Relaxed structures: Fm-3m Au(111) on R-3 MnTiO3(0001)

3 cells of Au(111) on 1 of MnTiO3(0001), with [1-21] along [1-210]; the film is strained by +1.5% and +1.5% in the plane and −2.1% along its normal. The learned potential PET-MAD placed the film on the substrate, for up to three pairs of terminations. DFT then relaxed up to 6 Å on each side of the interface, with the rest of the substrate held and the rest of the film rigid, and the same atoms of each slab alone.

The interface (Au15Mn8O24Ti8), relaxed in r2SCAN+rVV10:
55
Lattice="5.113 0 0 -2.5565 4.428 0 0 0 43.2" pbc="T T F"
Mn 2.553 4.427 7.322
O 1.883 0.045 7.598
O 4.13 1.609 7.597
O 1.65 2.772 7.599
Ti -0.003 2.952 8.398
Ti 2.553 1.476 8.915
O 0.862 1.614 9.768
O -1.589 2.873 9.768
O 0.726 4.368 9.767
Mn 0 0.001 10.7
Mn 0 2.953 11.27
O 1.557 0.114 12.169
O 4.236 1.292 12.169
O 1.876 3.022 12.169
Ti 2.557 1.476 13.001
Ti 0 0 13.55
O 3.433 0.184 14.383
O 0.999 1.363 14.383
O 3.237 2.881 14.383
Mn 0 2.952 15.282
Mn 2.557 1.476 15.984
O -0.68 1.546 16.884
O 1.557 3.066 16.884
O -0.877 4.244 16.884
Ti 0 0 17.716
Ti 0 2.952 18.265
O 0.68 1.405 19.098
O -1.679 3.136 19.098
O 0.999 4.314 19.098
Mn 2.556 1.476 19.973
Mn -2.556 4.427 20.694
O 1.881 0.053 21.549
O 4.126 1.602 21.548
O 1.662 2.771 21.549
Ti 0 2.951 22.468
Ti 2.556 1.475 22.883
O 0.888 1.61 23.714
O -1.605 2.851 23.714
O 0.717 4.39 23.713
Mn 2.557 4.426 24.41
Au 3.397 0.002 26.589
Au 0.869 1.499 26.587
Au -1.686 2.941 26.589
Au 4.259 1.468 28.908
Au 1.702 2.942 28.912
Au -0.854 4.421 28.908
Au 2.553 1.468 31.212
Au -0.004 2.944 31.212
Au 2.553 4.42 31.212
Au 0.846 1.471 33.528
Au 3.402 2.947 33.528
Au 0.846 4.423 33.528
Au 4.256 1.472 35.895
Au 1.699 2.948 35.895
Au -0.857 4.424 35.895

The strained slab of Fm-3m Au(111) alone (Au15), relaxed in r2SCAN+rVV10:
15
Lattice="5.113 0 0 -2.5565 4.428 0 0 0 22.4" pbc="T T F"
Au 0.859 1.47 6.518
Au 3.413 2.943 6.519
Au 0.856 4.418 6.517
Au 4.261 1.469 8.882
Au 1.704 2.947 8.885
Au -0.853 4.423 8.883
Au 5.109 0 11.2
Au 2.552 1.476 11.2
Au -0.004 2.952 11.2
Au 3.401 0.003 13.515
Au 0.845 1.479 13.515
Au 3.401 2.955 13.515
Au 1.698 0.004 15.883
Au 4.255 1.48 15.883
Au 1.698 2.956 15.883
